Relaxed crystal structures

Ti7W (Im-3m), relaxed in r2SCAN:
{"group": "Im-3m", "cell": {"a": 6.49}, "sites": [["W", "2a", 0, 0, 0], ["Ti", "6b", 0, 0.5, 0.5], ["Ti", "8c", 0.25, 0.25, 0.25]]}

Ti7W (P-1), relaxed in r2SCAN:
{"group": "P-1", "cell": {"a": 2.889, "b": 6.902, "c": 7.05, "alpha": 82.54, "beta": 80.89, "gamma": 85.57}, "sites": [["Ti", "1a", 0, 0, 0], ["Ti", "2i", 0.1796, 0.3837, 0.858], ["Ti", "2i", 0.2653, 0.8578, 0.3849], ["Ti", "2i", 0.4343, 0.2547, 0.2487], ["W", "1g", 0, 0.5, 0.5]]}

Ti4WMoAl2 (P4/mmm), relaxed in r2SCAN:
{"group": "P4/mmm", "cell": {"a": 4.479, "c": 6.337}, "sites": [["W", "1a", 0, 0, 0], ["Mo", "1d", 0.5, 0.5, 0.5], ["Al", "1c", 0.5, 0.5, 0], ["Al", "1b", 0, 0, 0.5], ["Ti", "4i", 0, 0.5, 0.2501]]}

Ti4WMoGa2 (P4/mmm), relaxed in r2SCAN:
{"group": "P4/mmm", "cell": {"a": 4.451, "c": 6.302}, "sites": [["W", "1a", 0, 0, 0], ["Mo", "1d", 0.5, 0.5, 0.5], ["Ga", "1c", 0.5, 0.5, 0], ["Ga", "1b", 0, 0, 0.5], ["Ti", "4i", 0, 0.5, 0.25]]}

Ti3Nb2WAl2 (R3m), relaxed in r2SCAN:
{"group": "R3m", "cell": {"a": 4.55, "c": 22.183}, "sites": [["W", "3a", 0, 0, 0], ["Ti", "3a", 0, 0, 0.1228], ["Al", "3a", 0, 0, 0.2483], ["Nb", "3a", 0, 0, 0.374], ["Nb", "3a", 0, 0, 0.4997], ["Ti", "3a", 0, 0, 0.6254], ["Al", "3a", 0, 0, 0.7515], ["Ti", "3a", 0, 0, 0.8771]]}

Ti2WAl (Cmcm), relaxed in r2SCAN:
{"group": "Cmcm", "cell": {"a": 6.133, "b": 9.225, "c": 4.513}, "sites": [["Al", "4c", 0, 0.1486, 0.25], ["W", "4c", 0, 0.634, 0.25], ["Ti", "8g", 0.252, 0.8892, 0.25]]}

Ti2WAl (I4/mmm), relaxed in r2SCAN:
{"group": "I4/mmm", "cell": {"a": 4.426, "c": 12.996}, "sites": [["W", "4e", 0, 0, 0.1271], ["Al", "4e", 0, 0, 0.3703], ["Ti", "4c", 0, 0.5, 0], ["Ti", "4d", 0, 0.5, 0.25]]}
